Relaxed structures from a DFT study of CHC adsorbed on Co(0001)

They can include metastable forms and reference structures, such as a clean host or a free molecule. Learned potentials proposed many of the starting structures, and made any amorphous part.

A slab (C2Co64H, net moment 103 μB), relaxed in rev-vdW-DF2 with the first 32 atoms held:
67
Lattice="9.913 0 0 -4.9565 8.5849 0 0 0 22.5" pbc="T T F"
Co 0 1.431 6
Co 2.478 1.431 6
Co 4.957 1.431 6
Co 7.435 1.431 6
Co -1.239 3.577 6
Co 1.239 3.577 6
Co 3.717 3.577 6
Co 6.196 3.577 6
Co -2.478 5.723 6
Co 0 5.723 6
Co 2.478 5.723 6
Co 4.957 5.723 6
Co -3.717 7.87 6
Co -1.239 7.87 6
Co 1.239 7.87 6
Co 3.717 7.87 6
Co 1.239 0.715 8.001
Co 3.717 0.715 8.001
Co 6.196 0.715 8.001
Co 8.674 0.715 8.001
Co 0 2.862 8.001
Co 2.478 2.862 8.001
Co 4.957 2.862 8.001
Co 7.435 2.862 8.001
Co -1.239 5.008 8.001
Co 1.239 5.008 8.001
Co 3.717 5.008 8.001
Co 6.196 5.008 8.001
Co -2.478 7.154 8.001
Co 0 7.154 8.001
Co 2.478 7.154 8.001
Co 4.957 7.154 8.001
Co 0.011 1.422 10.04
Co 2.484 1.431 10.034
Co 4.963 1.426 10.031
Co 7.442 1.427 10.03
Co -1.227 3.564 10.024
Co 1.242 3.582 10.043
Co 3.721 3.575 10.036
Co 6.203 3.574 10.031
Co 0.01 5.717 10.04
Co 2.476 5.718 10.043
Co 4.959 5.718 10.034
Co 1.256 7.865 10.024
Co 3.73 7.864 10.04
Co -2.471 5.727 10.051
Co -3.703 7.861 10.051
Co -1.239 7.862 10.051
Co 1.254 0.704 11.979
Co 3.712 0.747 11.977
Co 6.203 0.726 11.965
Co 8.68 0.712 11.976
Co 0.007 2.832 11.975
Co 7.43 2.85 11.965
Co 2.476 2.867 11.975
Co 4.956 2.862 11.973
Co -1.319 4.941 12.001
Co 3.711 5.007 11.975
Co 6.165 4.997 11.977
Co 4.974 7.147 11.979
Co 2.507 7.163 11.975
Co 0.018 7.257 12.001
Co 1.271 4.989 12.068
Co -2.448 7.136 12.071
C 0.012 5.716 13.181
C -1.143 6.383 13.487
H -1.561 6.624 14.471

A slab (C2Co64H, net moment 103.2 μB), relaxed in rev-vdW-DF2 with the first 32 atoms held:
67
Lattice="9.913 0 0 -4.9565 8.5849 0 0 0 22.5" pbc="T T F"
Co 0 1.431 6
Co 2.478 1.431 6
Co 4.957 1.431 6
Co 7.435 1.431 6
Co -1.239 3.577 6
Co 1.239 3.577 6
Co 3.717 3.577 6
Co 6.196 3.577 6
Co -2.478 5.723 6
Co 0 5.723 6
Co 2.478 5.723 6
Co 4.957 5.723 6
Co -3.717 7.87 6
Co -1.239 7.87 6
Co 1.239 7.87 6
Co 3.717 7.87 6
Co 1.239 0.715 8.001
Co 3.717 0.715 8.001
Co 6.196 0.715 8.001
Co 8.674 0.715 8.001
Co 0 2.862 8.001
Co 2.478 2.862 8.001
Co 4.957 2.862 8.001
Co 7.435 2.862 8.001
Co -1.239 5.008 8.001
Co 1.239 5.008 8.001
Co 3.717 5.008 8.001
Co 6.196 5.008 8.001
Co -2.478 7.154 8.001
Co 0 7.154 8.001
Co 2.478 7.154 8.001
Co 4.957 7.154 8.001
Co 0.008 1.435 10.03
Co 2.487 1.423 10.035
Co 4.963 1.423 10.038
Co 7.44 1.424 10.035
Co 3.725 3.574 10.031
Co 6.202 3.573 10.031
Co -2.479 5.727 10.02
Co 0.006 5.72 10.048
Co 2.492 5.727 10.019
Co 4.963 5.722 10.034
Co -3.712 7.873 10.038
Co 3.724 7.873 10.037
Co -1.227 3.57 10.056
Co 1.241 3.57 10.057
Co -1.228 7.859 10.05
Co 1.238 7.857 10.051
Co 1.246 0.728 11.977
Co 3.729 0.703 11.976
Co 6.195 0.702 11.975
Co 8.678 0.732 11.973
Co 2.505 2.846 11.979
Co 7.417 2.846 11.979
Co 4.961 2.854 11.971
Co -1.334 5.029 12.014
Co 1.34 5.037 12.015
Co 3.734 5.005 11.965
Co 6.189 5.006 11.965
Co -2.497 7.175 11.973
Co 2.507 7.176 11.972
Co 4.961 7.159 11.977
Co 0.005 2.845 12.082
Co 0.002 7.133 12.057
C 0.008 4.268 13.232
C 0.003 5.608 13.489
H -0.001 6.137 14.448
